Relaxed crystal structures

Rb3NaBe2F8 (P-3m1), relaxed in PBE:
{"group": "P-3m1", "cell": {"a": 5.854, "c": 7.615}, "sites": [["Rb", "1a", 0, 0, 0], ["Rb", "2d", "1/3", "2/3", 0.3183], ["Na", "1b", 0, 0, 0.5], ["Be", "2d", "1/3", "2/3", 0.7578], ["F", "2d", "1/3", "2/3", 0.9588], ["F", "6i", 0.1871, 0.8129, 0.6823]]}
